Relaxed point defects in Ti10Ga3Sb3 (P-62m)

Each is one defect in a periodic cell, named by the atoms that it adds and removes. Nearby atoms may have rearranged, and its site needn't be the most stable one. Unless it was free, the lattice is the bulk crystal's, which may come from another functional.

One Ti vacancy (Ga9Sb9Ti29, net moment 0.1 μB), relaxed in r2SCAN:
47
Lattice="3.9061 -6.7656 5.3101 -7.8123 0 5.3101 -3.9061 -6.7656 -5.3101" pbc="T T T"
Ti -2.991 -8.365 -2.654
Ti -5.791 -6.766 -2.715
Ti -2.991 -5.166 -2.654
Ti -4.855 -8.403 -0.072
Ga -6.967 -6.766 -0.118
Ti -4.855 -5.128 -0.072
Ti -0.984 -11.859 0.012
Ga -2.391 -9.363 0.015
Ti -9.789 -6.766 -0.003
Ti -1.911 -6.766 0.027
Ga -2.391 -4.168 0.015
Ti -0.984 -1.673 0.012
Ti -7.83 -9.015 1.223
Ti -7.83 -4.516 1.223
Ti -3.975 -11.212 1.291
Ti 0.003 -9.036 1.301
Ti 0.003 -4.495 1.301
Ti -3.975 -2.32 1.291
Ti -6.809 -11.801 2.644
Sb -1.579 -10.849 2.65
Sb -5.471 -9.111 2.635
Sb -5.471 -4.42 2.635
Sb -1.579 -2.682 2.65
Ti -6.809 -1.731 2.644
Ti -2.897 -8.364 2.665
Sb -8.601 -6.766 2.653
Sb -0.719 -6.766 2.673
Ti -2.897 -5.167 2.665
Ti -3.995 -11.203 3.988
Ti -3.995 -2.328 3.988
Ti 0 -9.05 4.053
Ti -7.81 -9.009 4.071
Ti -7.81 -4.523 4.071
Ti 0 -4.481 4.053
Ga -6.326 -10.92 5.328
Ga -2.403 -9.392 5.28
Ti -1.977 -6.766 5.304
Ga 0.864 -6.766 5.33
Ga -2.403 -4.139 5.28
Ga -6.326 -2.611 5.328
Ti -4.848 -8.431 5.366
Ga -6.913 -6.766 5.395
Ti -4.848 -5.101 5.366
Sb -5.442 -9.469 7.986
Ti -5.694 -6.766 8.032
Sb -0.816 -6.766 7.963
Sb -5.442 -4.062 7.986

One Ga vacancy (Ga8Sb9Ti30, net moment 0.7 μB), relaxed in r2SCAN:
47
Lattice="3.9061 -6.7656 5.3101 -7.8123 0 5.3101 -3.9061 -6.7656 -5.3101" pbc="T T T"
Ti -5.695 -6.766 -2.83
Ti -2.985 -8.371 -2.638
Ti -2.985 -5.161 -2.638
Ti -0.992 -11.815 0
Ga -2.422 -9.36 0.01
Ti -4.908 -8.349 0.013
Ti -10.124 -6.766 0.002
Ti -1.893 -6.766 -0.027
Ti -4.908 -5.182 0.013
Ga -2.422 -4.172 0.01
Ti -0.992 -1.717 0
Ti -3.893 -11.289 1.281
Ti -7.783 -8.971 1.25
Ti -0.01 -9.021 1.271
Ti -7.783 -4.56 1.25
Ti -0.01 -4.51 1.271
Ti -3.893 -2.242 1.281
Sb -8.618 -6.766 2.58
Sb -1.55 -10.846 2.68
Sb -5.443 -9.454 2.657
Ti -2.961 -8.382 2.671
Ti -5.751 -6.766 2.746
Sb -0.792 -6.766 2.663
Ti -2.961 -5.149 2.671
Sb -5.443 -4.077 2.657
Sb -1.55 -2.685 2.68
Ti -3.889 -11.315 4.05
Ti -7.814 -8.996 4.043
Ti 0.015 -9.024 4.038
Ti -7.814 -4.535 4.043
Ti 0.015 -4.508 4.038
Ti -3.889 -2.216 4.05
Ga -6.297 -10.902 5.306
Ga -2.383 -9.394 5.314
Ti -4.87 -8.473 5.302
Ga -6.897 -6.766 5.335
Ti -1.952 -6.766 5.336
Ga 0.884 -6.766 5.284
Ti -4.87 -5.059 5.302
Ga -2.383 -4.137 5.314
Ga -6.297 -2.629 5.306
Sb -5.449 -9.472 7.943
Ti -2.97 -8.39 7.944
Ti -2.97 -5.141 7.944
Sb -5.449 -4.059 7.943
Ti -5.736 -6.766 7.98
Sb -0.792 -6.766 8.034

One Sb vacancy (Ga9Sb8Ti30, net moment 1.6 μB), relaxed in r2SCAN:
47
Lattice="3.9061 -6.7656 5.3101 -7.8123 0 5.3101 -3.9061 -6.7656 -5.3101" pbc="T T T"
Ti -2.856 -8.185 -2.678
Ti -5.801 -6.766 -2.657
Ti -2.856 -5.347 -2.678
Ti -0.996 -11.861 -0.035
Ga -2.404 -9.368 -0.019
Ti -4.873 -8.443 0.019
Ti -9.788 -6.766 -0.038
Ga -6.911 -6.766 -0.034
Ti -1.978 -6.766 0.023
Ti -4.873 -5.088 0.019
Ga -2.404 -4.164 -0.019
Ti -0.996 -1.671 -0.035
Ti -0.007 -9.006 1.23
Ti -0.007 -4.526 1.23
Ti -3.891 -11.247 1.275
Ti -7.894 -8.833 1.291
Ti -7.894 -4.698 1.291
Ti -3.891 -2.284 1.275
Sb -1.478 -10.876 2.643
Sb -1.478 -2.656 2.643
Sb -5.513 -9.463 2.655
Ti -2.986 -8.425 2.673
Ti -5.667 -6.766 2.659
Sb -0.823 -6.766 2.662
Ti -2.986 -5.107 2.673
Sb -5.513 -4.068 2.655
Ti -3.897 -11.268 4.037
Ti -7.89 -8.824 3.983
Ti -7.89 -4.707 3.983
Ti -3.897 -2.263 4.037
Ti -0.009 -9.014 4.052
Ti -0.009 -4.517 4.052
Ga -6.341 -10.909 5.26
Ga -2.417 -9.405 5.348
Ti -4.876 -8.453 5.309
Ga -6.902 -6.766 5.317
Ti -2.015 -6.766 5.306
Ga 0.866 -6.766 5.319
Ti -4.876 -5.078 5.309
Ga -2.417 -4.127 5.348
Ga -6.341 -2.622 5.26
Ti -3.001 -8.371 7.947
Sb -0.81 -6.766 7.94
Ti -3.001 -5.16 7.947
Sb -5.472 -9.503 7.953
Ti -5.771 -6.766 7.958
Sb -5.472 -4.028 7.953
